Relaxed surfaces of Co4AsGe3 (P-1)

Miller indices refer to the conventional cell with roughly a = 5.3 Å, b = 6.5 Å, c = 6.0 Å, alpha = 90.0°, beta = 90.0°, gamma = 90.0°. A slab's termination, or an adsorbate's site, needn't be the most stable one. Unless it was free, the lattice is the bulk crystal's, which may come from another functional.

A (001) slab with H added as an adsorbate (8 As, 32 Co, 24 Ge and 1 H atoms, net moment 1.4 μB), relaxed in r2SCAN with the first 32 atoms held:
65
Lattice="6.5606 0 0 -0.0009 10.6353 0 0 0 25.0795" pbc="T T F"
As 0.827 1.179 5.523
As 0.827 6.497 5.523
Ge 4.098 0.922 6.185
Ge 4.097 6.239 6.185
Co 2.428 2.588 6.569
Co 5.776 2.591 6.561
Co 2.427 7.906 6.569
Co 5.775 7.909 6.561
Co 6.049 5.303 7.016
Co 6.048 10.621 7.016
Co 2.149 5.314 7.053
Co 2.149 10.631 7.053
Ge 4.099 3.915 7.605
Ge 4.099 9.232 7.605
Ge 0.821 3.639 7.948
Ge 0.82 8.957 7.948
Ge 5.756 1.566 8.727
Ge 5.756 6.883 8.727
Ge 2.452 1.591 8.77
Ge 2.452 6.909 8.77
Co 4.097 0.012 9.473
Co 4.097 5.33 9.473
Co 0.819 0.019 9.586
Co 0.818 5.337 9.586
Co 4.138 2.695 10.043
Co 4.137 8.013 10.043
Co 0.788 2.692 10.147
Co 0.787 8.01 10.147
Ge 2.493 4.295 10.846
As 5.703 4.331 10.813
Ge 2.492 9.612 10.846
As 5.702 9.649 10.813
Ge 4.058 1.082 11.745
Ge 4.065 6.39 11.74
As 0.852 1.05 11.762
As 0.85 6.367 11.757
Co 5.772 2.682 12.431
Co 5.758 8.002 12.429
Co 2.407 2.684 12.545
Co 2.427 7.998 12.527
Co 5.75 0.029 12.988
Co 5.754 5.353 13.001
Co 2.436 0.042 13.114
Co 2.436 5.361 13.098
Ge 4.102 3.788 13.801
Ge 4.101 9.118 13.809
Ge 0.79 3.805 13.876
Ge 0.804 9.095 13.856
Ge 5.745 1.713 14.623
Ge 5.718 7.045 14.621
Ge 2.506 6.856 14.877
Ge 2.453 1.453 15.003
Co 0.523 0.035 15.541
Co 4.408 0.058 15.549
Co 4.362 5.367 15.502
Co 0.585 5.457 15.59
Co 0.738 2.794 16.024
Co 4.165 2.776 15.987
Co 0.764 8.068 16.038
Co 4.154 8.107 16.017
Ge 2.468 4.398 16.368
Ge 2.451 9.746 16.447
H 0.744 6.528 16.759
As 5.708 4.26 17.018
As 5.762 9.508 17.064

A (001) slab with S added as an adsorbate (8 As, 32 Co, 24 Ge and 1 S atoms, net moment 1.3 μB), relaxed in r2SCAN with the first 32 atoms held:
65
Lattice="6.5606 0 0 -0.0009 10.6353 0 0 0 25.0795" pbc="T T F"
As 0.827 1.179 5.523
As 0.827 6.497 5.523
Ge 4.098 0.922 6.185
Ge 4.097 6.239 6.185
Co 2.428 2.588 6.569
Co 5.776 2.591 6.561
Co 2.427 7.906 6.569
Co 5.775 7.909 6.561
Co 6.049 5.303 7.016
Co 6.048 10.621 7.016
Co 2.149 5.314 7.053
Co 2.149 10.631 7.053
Ge 4.099 3.915 7.605
Ge 4.099 9.232 7.605
Ge 0.821 3.639 7.948
Ge 0.82 8.957 7.948
Ge 5.756 1.566 8.727
Ge 5.756 6.883 8.727
Ge 2.452 1.591 8.77
Ge 2.452 6.909 8.77
Co 4.097 0.012 9.473
Co 4.097 5.33 9.473
Co 0.819 0.019 9.586
Co 0.818 5.337 9.586
Co 4.138 2.695 10.043
Co 4.137 8.013 10.043
Co 0.788 2.692 10.147
Co 0.787 8.01 10.147
Ge 2.493 4.295 10.846
As 5.703 4.331 10.813
Ge 2.492 9.612 10.846
As 5.702 9.649 10.813
Ge 4.066 1.085 11.729
Ge 4.068 6.407 11.716
As 0.851 1.042 11.788
As 0.839 6.351 11.762
Co 5.773 8.009 12.434
Co 2.428 2.681 12.542
Co 5.761 2.684 12.452
Co 2.401 7.995 12.51
Co 5.716 0.039 13.009
Co 5.713 5.36 13.003
Co 2.488 0.036 13.113
Co 2.478 5.362 13.056
Ge 0.805 3.819 13.85
Ge 4.099 3.777 13.841
Ge 4.094 9.047 13.814
Ge 0.798 9.151 13.841
Ge 5.759 7.074 14.629
Ge 5.725 1.733 14.682
Ge 2.404 6.856 14.803
Ge 2.489 1.477 14.958
Co 4.369 5.443 15.446
Co 0.581 5.406 15.503
Co 4.385 10.623 15.455
Co 0.52 0.065 15.59
Co 0.836 2.792 16.006
Co 0.778 8.096 16.04
Co 4.11 2.845 16.05
Co 4.044 8.008 16.096
Ge 2.492 9.768 16.389
Ge 2.466 4.568 16.566
As 5.776 4.278 16.955
As 5.669 9.52 17.038
S 3.853 6.318 17.473

A (001) slab with S added as an adsorbate (8 As, 32 Co, 24 Ge and 1 S atoms), relaxed in r2SCAN with the first 32 atoms held:
65
Lattice="6.5606 0 0 -0.0009 10.6353 0 0 0 25.0795" pbc="T T F"
As 0.827 1.179 5.523
As 0.827 6.497 5.523
Ge 4.098 0.922 6.185
Ge 4.097 6.239 6.185
Co 2.428 2.588 6.569
Co 5.776 2.591 6.561
Co 2.427 7.906 6.569
Co 5.775 7.909 6.561
Co 6.049 5.303 7.016
Co 6.048 10.621 7.016
Co 2.149 5.314 7.053
Co 2.149 10.631 7.053
Ge 4.099 3.915 7.605
Ge 4.099 9.232 7.605
Ge 0.821 3.639 7.948
Ge 0.82 8.957 7.948
Ge 5.756 1.566 8.727
Ge 5.756 6.883 8.727
Ge 2.452 1.591 8.77
Ge 2.452 6.909 8.77
Co 4.097 0.012 9.473
Co 4.097 5.33 9.473
Co 0.819 0.019 9.586
Co 0.818 5.337 9.586
Co 4.138 2.695 10.043
Co 4.137 8.013 10.043
Co 0.788 2.692 10.147
Co 0.787 8.01 10.147
Ge 2.493 4.295 10.846
As 5.703 4.331 10.813
Ge 2.492 9.612 10.846
As 5.702 9.649 10.813
Ge 4.065 1.075 11.734
Ge 4.072 6.406 11.738
As 0.847 1.04 11.763
As 0.838 6.372 11.767
Co 5.766 2.682 12.429
Co 2.415 2.678 12.518
Co 2.416 7.997 12.544
Co 5.764 8.015 12.459
Co 5.739 0.032 13.009
Co 5.739 5.363 13.005
Co 2.454 0.039 13.097
Co 2.451 5.342 13.058
Ge 0.796 3.805 13.842
Ge 4.103 3.783 13.796
Ge 0.815 9.118 13.906
Ge 4.088 9.1 13.866
Ge 5.731 1.735 14.627
Ge 5.731 7.064 14.673
Ge 2.456 1.555 14.852
Ge 2.457 6.745 14.883
Co 4.4 5.359 15.522
Co 0.533 0.098 15.584
Co 4.373 0.09 15.562
Co 0.508 5.372 15.561
Co 0.779 2.772 16.017
Co 4.124 2.775 16.011
Co 0.849 8.079 16.075
Co 4.058 8.086 16.066
Ge 2.456 4.441 16.395
Ge 2.454 10.144 16.736
As 5.732 9.521 16.999
As 5.726 4.184 17.053
S 2.456 8.126 17.706

A (001) slab (8 As, 32 Co and 24 Ge atoms), relaxed in r2SCAN with the first 32 atoms held:
64
Lattice="6.5606 0 0 -0.0009 10.6353 0 0 0 25.0795" pbc="T T F"
As 0.827 1.179 5.523
As 0.827 6.497 5.523
Ge 4.098 0.922 6.185
Ge 4.097 6.239 6.185
Co 2.428 2.588 6.569
Co 5.776 2.591 6.561
Co 2.427 7.906 6.569
Co 5.775 7.909 6.561
Co 6.049 5.303 7.016
Co 6.048 10.621 7.016
Co 2.149 5.314 7.053
Co 2.149 10.631 7.053
Ge 4.099 3.915 7.605
Ge 4.099 9.232 7.605
Ge 0.821 3.639 7.948
Ge 0.82 8.957 7.948
Ge 5.756 1.566 8.727
Ge 5.756 6.883 8.727
Ge 2.452 1.591 8.77
Ge 2.452 6.909 8.77
Co 4.097 0.012 9.473
Co 4.097 5.33 9.473
Co 0.819 0.019 9.586
Co 0.818 5.337 9.586
Co 4.138 2.695 10.043
Co 4.137 8.013 10.043
Co 0.788 2.692 10.147
Co 0.787 8.01 10.147
Ge 2.493 4.295 10.846
As 5.703 4.331 10.813
Ge 2.492 9.612 10.846
As 5.702 9.649 10.813
Ge 4.06 1.079 11.733
Ge 4.06 6.399 11.733
As 0.851 1.043 11.765
As 0.85 6.361 11.766
Co 5.765 2.683 12.43
Co 5.765 8.002 12.431
Co 2.416 2.68 12.534
Co 2.415 7.998 12.535
Co 5.736 0.039 12.993
Co 5.734 5.356 12.993
Co 2.456 0.047 13.107
Co 2.457 5.364 13.107
Ge 4.101 3.783 13.808
Ge 4.1 9.102 13.809
Ge 0.796 3.81 13.85
Ge 0.797 9.128 13.851
Ge 5.733 1.737 14.632
Ge 5.733 7.056 14.631
Ge 2.455 1.462 14.977
Ge 2.454 6.783 14.975
Co 4.403 0.062 15.524
Co 4.404 5.382 15.522
Co 0.504 0.074 15.562
Co 0.504 5.391 15.561
Co 0.778 2.786 16.018
Co 4.125 2.789 16.011
Co 0.776 8.102 16.021
Co 4.126 8.106 16.01
Ge 2.456 4.455 16.391
Ge 2.454 9.769 16.392
As 5.726 4.203 17.054
As 5.724 9.52 17.056
